Relaxed surfaces of LaMg (Pm-3m)

Miller indices refer to the conventional cell with roughly a = 4.0 Å. A slab's termination, or an adsorbate's site, needn't be the most stable one. Unless it was free, the lattice is the bulk crystal's, which may come from another functional.

A (110) slab (4 La and 4 Mg atoms), relaxed in r2SCAN:
8
Lattice="3.9798 0 0 0 5.6283 0 0 0 24.0824" pbc="T T F"
La 0 2.814 7.74
Mg 1.99 0 8.049
Mg 1.99 2.814 10.427
La 0 0 10.853
La 0 2.814 13.23
Mg 1.99 0 13.655
Mg 1.99 2.814 16.034
La 0 0 16.342

A (110) slab with Cl added as an adsorbate (1 Cl, 8 La and 8 Mg atoms), relaxed in r2SCAN with the first 8 atoms held:
17
Lattice="3.9798 5.6283 0 -3.9798 5.6283 0 0 0 24.0824" pbc="T T F"
La 0 2.814 6.49
La 0 8.442 6.49
Mg -1.99 5.628 6.799
Mg 1.99 5.628 6.799
Mg -1.99 2.814 9.177
Mg 1.99 2.814 9.177
La 0 0 9.603
La 0 5.628 9.603
La 0.003 2.809 11.981
La 0 8.44 11.998
Mg -1.988 5.622 12.417
Mg 1.99 5.626 12.457
Mg 1.948 2.927 14.671
Mg 2.035 8.349 14.67
La -3.884 5.608 15.208
La -0.092 5.666 15.208
Cl -1.988 5.603 17.309

A (110) slab with Cl added as an adsorbate (1 Cl, 8 La and 8 Mg atoms), relaxed in r2SCAN with the first 8 atoms held:
17
Lattice="3.9798 5.6283 0 -3.9798 5.6283 0 0 0 24.0824" pbc="T T F"
La 0 2.814 6.49
La 0 8.442 6.49
Mg -1.99 5.628 6.799
Mg 1.99 5.628 6.799
Mg -1.99 2.814 9.177
Mg 1.99 2.814 9.177
La 0 0 9.603
La 0 5.628 9.603
La -0.008 8.442 11.924
La -0.024 2.814 11.963
Mg -1.988 5.638 12.472
Mg 1.992 5.618 12.472
Mg -1.547 8.442 14.741
Mg 1.546 8.442 14.756
La 0.051 0.446 15.185
La 0.051 5.182 15.185
Cl 0.922 2.814 16.809

A (110) slab (5 La and 5 Mg atoms), relaxed in r2SCAN:
10
Lattice="3.9769 0 0 0 5.6242 0 0 0 26.8885" pbc="T T F"
La 0 0 7.939
Mg 1.988 2.812 7.873
Mg 1.988 0 10.641
La 0 2.812 10.653
La 0 0 13.444
Mg 1.988 2.812 13.444
Mg 1.988 0 16.247
La 0 2.812 16.236
La 0 0 18.95
Mg 1.988 2.812 19.016

A (110) slab with La4 beyond the crystal's formula (12 La and 8 Mg atoms), relaxed in r2SCAN:
20
Lattice="5.6242 0 0 0 7.9539 0 0 0 26.8885" pbc="T T F"
La 2.812 1.988 7.297
Mg 2.812 5.965 7.828
La 0 0.018 7.996
La 0 3.959 7.996
La 2.812 0.022 10.61
La 2.812 3.954 10.61
Mg 0 1.988 10.667
Mg 0 5.965 10.684
La 0 0 13.444
La 0 3.977 13.444
Mg 2.812 5.965 13.424
Mg 2.812 1.988 13.464
Mg 0 1.988 16.204
Mg 0 5.965 16.222
La 2.812 3.999 16.279
La 2.812 7.931 16.279
La 0 3.995 18.892
La 0 7.936 18.892
Mg 2.812 1.988 19.06
La 2.812 5.965 19.592

A (110) slab with La2 beyond the crystal's formula (12 La and 10 Mg atoms), relaxed in r2SCAN:
22
Lattice="3.9769 0 0 0 11.2485 0 0 0 29.7006" pbc="T T F"
Mg 1.988 8.439 7.682
La 0 0.075 8.085
La 0 5.558 8.083
La 0 2.814 10.498
La 0 8.439 10.463
Mg 1.988 0.005 10.828
Mg 1.988 5.624 10.828
Mg 1.988 2.814 13.246
Mg 1.988 8.441 13.255
La 0 5.631 13.568
La 0 11.247 13.563
La 0 2.813 16.137
La 0 8.429 16.133
Mg 1.988 5.62 16.445
Mg 1.988 11.246 16.454
Mg 1.988 2.807 18.872
Mg 1.988 8.436 18.873
La 0 5.621 19.238
La 0 11.246 19.203
La 0 2.737 21.616
La 0 8.503 21.618
Mg 1.988 5.621 22.019

A (110) slab with Mg4 beyond the crystal's formula (8 La and 12 Mg atoms), relaxed in r2SCAN:
20
Lattice="5.6242 0 0 0 7.9539 0 0 0 26.8885" pbc="T T F"
Mg 2.812 1.819 7.889
Mg 2.812 6.135 7.889
La 0 3.977 8.024
Mg 0 0 8.318
La 2.812 0 10.607
La 2.812 3.977 10.642
Mg 0 1.966 10.668
Mg 0 5.988 10.668
La 0 0 13.444
Mg 2.812 2.001 13.444
La 0 3.977 13.444
Mg 2.812 5.953 13.444
Mg 0 1.966 16.22
La 2.812 3.977 16.247
Mg 0 5.988 16.22
La 2.812 0 16.282
Mg 0 0 18.571
La 0 3.977 18.864
Mg 2.812 1.819 18.999
Mg 2.812 6.135 18.999

A (110) slab with La4 beyond the crystal's formula (7 La and 3 Mg atoms), relaxed in r2SCAN:
10
Lattice="3.9769 0 0 0 5.6242 0 0 0 26.8885" pbc="T T F"
La 1.988 2.812 7.209
La 0 0 8.067
La 0 2.812 10.571
Mg 1.988 0 10.717
La 0 0 13.444
Mg 1.988 2.812 13.444
Mg 1.988 0 16.172
La 0 2.812 16.317
La 0 0 18.822
La 1.988 2.812 19.679

A (110) slab with Mg4 beyond the crystal's formula (3 La and 7 Mg atoms), relaxed in r2SCAN:
10
Lattice="3.9769 0 0 0 5.6242 0 0 0 26.8885" pbc="T T F"
Mg 1.988 2.812 8.008
Mg 0 0 8.344
Mg 1.988 0 10.626
La 0 2.812 10.655
La 0 0 13.444
Mg 1.988 2.812 13.444
La 0 2.812 16.234
Mg 1.988 0 16.262
Mg 0 0 18.545
Mg 1.988 2.812 18.88
